Relaxed surfaces of Be3Cu13Ge2 (P-6m2)

Miller indices refer to the conventional cell with roughly a = 7.6 Å, c = 4.1 Å. A slab's termination, or an adsorbate's site, needn't be the most stable one. Unless it was free, the lattice is the bulk crystal's, which may come from another functional.

A (0001) slab with F added as an adsorbate (6 Be, 26 Cu, 1 F and 4 Ge atoms), relaxed in RPBE with the first 18 atoms held:
37
Lattice="7.78 0 0 -3.89 6.7377 0 0 0 20.3988" pbc="T T F"
Ge 0 4.492 5.63
Ge 3.89 2.246 5.721
Cu -1.267 2.23 5.83
Cu 1.267 2.23 5.83
Cu -2.592 4.526 5.83
Cu 2.592 4.526 5.83
Cu -1.325 6.719 5.83
Cu 1.325 6.719 5.83
Cu 0 0 6.068
Be 0 1.414 7.906
Cu 2.491 1.438 7.906
Cu 5.289 1.438 7.906
Cu -1.308 3.737 7.906
Cu 1.308 3.737 7.906
Cu 3.89 3.862 7.906
Be -2.666 6.031 7.906
Cu 0 6.002 7.906
Be 2.666 6.031 7.906
Ge 3.927 2.267 9.921
Cu 3.872 6.727 9.862
Cu -1.239 2.223 10.04
Cu 1.268 2.201 10.043
Ge 0.008 4.496 9.992
Cu 2.596 4.521 9.958
Cu -2.584 4.553 10.04
Cu -1.349 6.735 10.043
Cu 1.323 6.726 9.958
Be 2.3 5.82 11.838
Be 0.034 1.52 12.01
Be -2.557 6.007 12.01
Cu 5.315 1.391 12.114
Cu 2.76 1.593 12.085
Cu 3.862 3.907 12.114
Cu -1.333 3.722 12.2
Cu 1.272 3.715 12.158
Cu -0.037 5.982 12.158
F 0.507 0.293 12.964

A (0001) slab with F added as an adsorbate (6 Be, 26 Cu, 1 F and 4 Ge atoms), relaxed in RPBE with the first 18 atoms held:
37
Lattice="7.78 0 0 -3.89 6.7377 0 0 0 20.3988" pbc="T T F"
Ge 0 4.492 5.63
Ge 3.89 2.246 5.721
Cu -1.267 2.23 5.83
Cu 1.267 2.23 5.83
Cu -2.592 4.526 5.83
Cu 2.592 4.526 5.83
Cu -1.325 6.719 5.83
Cu 1.325 6.719 5.83
Cu 0 0 6.068
Be 0 1.414 7.906
Cu 2.491 1.438 7.906
Cu 5.289 1.438 7.906
Cu -1.308 3.737 7.906
Cu 1.308 3.737 7.906
Cu 3.89 3.862 7.906
Be -2.666 6.031 7.906
Cu 0 6.002 7.906
Be 2.666 6.031 7.906
Cu 0 0 9.801
Ge 3.89 2.246 9.907
Cu -1.257 2.213 10.022
Cu 1.257 2.213 10.022
Cu -2.603 4.542 10.022
Ge 0 4.492 10.004
Cu 2.603 4.542 10.022
Cu -1.345 6.72 10.022
Cu 1.345 6.72 10.022
Be 0 1.567 11.951
Be -2.533 5.954 11.951
Be 2.533 5.954 11.951
Cu 2.581 1.49 12.108
Cu 5.199 1.49 12.108
Cu 3.89 3.757 12.108
Cu -1.308 3.736 12.175
Cu 1.308 3.736 12.175
Cu 0 6.002 12.175
F 0 0 12.79

A (0001) slab with F added as an adsorbate (6 Be, 26 Cu, 1 F and 4 Ge atoms), relaxed in RPBE with the first 18 atoms held:
37
Lattice="7.78 0 0 -3.89 6.7377 0 0 0 20.3988" pbc="T T F"
Ge 0 4.492 5.63
Ge 3.89 2.246 5.721
Cu -1.267 2.23 5.83
Cu 1.267 2.23 5.83
Cu -2.592 4.526 5.83
Cu 2.592 4.526 5.83
Cu -1.325 6.719 5.83
Cu 1.325 6.719 5.83
Cu 0 0 6.068
Be 0 1.414 7.906
Cu 2.491 1.438 7.906
Cu 5.289 1.438 7.906
Cu -1.308 3.737 7.906
Cu 1.308 3.737 7.906
Cu 3.89 3.862 7.906
Be -2.666 6.031 7.906
Cu 0 6.002 7.906
Be 2.666 6.031 7.906
Cu 1.243 2.2 9.946
Cu -1.363 6.714 9.946
Cu 3.866 6.724 9.929
Cu -1.268 2.217 9.982
Ge 3.869 2.234 9.985
Cu -2.604 4.531 9.982
Ge 0.008 4.496 10.034
Cu 2.577 4.526 10.049
Cu 1.318 6.707 10.049
Be 0.027 1.431 11.868
Be -2.637 6.046 11.868
Cu 2.451 1.415 12.132
Cu 5.213 1.492 12.096
Cu 1.172 3.556 12.13
Cu 3.898 3.769 12.096
Cu -0.224 5.975 12.13
Cu -1.36 3.707 12.154
Be 2.765 6.088 12.183
F 2.137 5.725 13.464

A (0001) slab (6 Be, 26 Cu and 4 Ge atoms), relaxed in RPBE with the first 18 atoms held:
36
Lattice="7.78 0 0 -3.89 6.7377 0 0 0 20.3988" pbc="T T F"
Ge 0 4.492 5.63
Ge 3.89 2.246 5.721
Cu -1.267 2.23 5.83
Cu 1.267 2.23 5.83
Cu -2.592 4.526 5.83
Cu 2.592 4.526 5.83
Cu -1.325 6.719 5.83
Cu 1.325 6.719 5.83
Cu 0 0 6.068
Be 0 1.414 7.906
Cu 2.491 1.438 7.906
Cu 5.289 1.438 7.906
Cu -1.308 3.737 7.906
Cu 1.308 3.737 7.906
Cu 3.89 3.862 7.906
Be -2.666 6.031 7.906
Cu 0 6.002 7.906
Be 2.666 6.031 7.906
Cu 0.001 0 9.84
Cu -1.257 2.221 9.985
Cu 1.258 2.221 9.985
Cu -2.595 4.539 9.985
Ge 0.001 4.492 10.009
Cu 2.596 4.539 9.985
Cu -1.337 6.717 9.985
Cu 1.339 6.716 9.985
Ge 3.891 2.246 10.084
Be 0.001 1.371 11.879
Be -2.702 6.053 11.879
Be 2.704 6.053 11.879
Cu 2.438 1.408 12.144
Cu 5.344 1.407 12.144
Cu -1.305 3.738 12.127
Cu 1.308 3.738 12.126
Cu 3.891 3.924 12.144
Cu 0.001 6.001 12.126
